Relaxed crystal structures

LiMg2AlTe4 (I-4), relaxed in r2SCAN:
{"group": "I-4", "cell": {"a": 6.328, "c": 12.707}, "sites": [["Mg", "2a", 0, 0, 0], ["Mg", "2c", 0, 0.5, 0.25], ["Al", "2b", 0, 0, 0.5], ["Li", "2d", 0, 0.5, 0.75], ["Te", "8g", 0.2658, 0.2591, 0.1223]]}

MgCd3Te4 (I-42m), relaxed in r2SCAN:
{"group": "I-42m", "cell": {"a": 6.533, "c": 13.063}, "sites": [["Mg", "2a", 0, 0, 0], ["Cd", "2b", 0, 0, 0.5], ["Cd", "4d", 0, 0.5, 0.25], ["Te", "8i", 0.2471, 0.2471, 0.1237]]}

MgCd3Te4 (R3m), relaxed in r2SCAN:
{"group": "R3m", "cell": {"a": 4.623, "c": 45.237}, "sites": [["Mg", "3a", 0, 0, 0], ["Cd", "3a", 0, 0, 0.2512], ["Cd", "3a", 0, 0, 0.5005], ["Cd", "3a", 0, 0, 0.75], ["Te", "3a", 0, 0, 0.0619], ["Te", "3a", 0, 0, 0.314], ["Te", "3a", 0, 0, 0.5632], ["Te", "3a", 0, 0, 0.8127]]}

MgCd3Te4 (Pmn21), relaxed in r2SCAN:
{"group": "Pmn2_1", "cell": {"a": 9.233, "b": 7.993, "c": 7.569}, "sites": [["Mg", "2a", 0, 0.8331, 0], ["Cd", "2a", 0, 0.1662, 0.501], ["Cd", "4b", 0.2499, 0.3334, 0.001], ["Te", "2a", 0, 0.8327, 0.3703], ["Te", "2a", 0, 0.1627, 0.8765], ["Te", "4b", 0.2526, 0.3316, 0.3766]]}
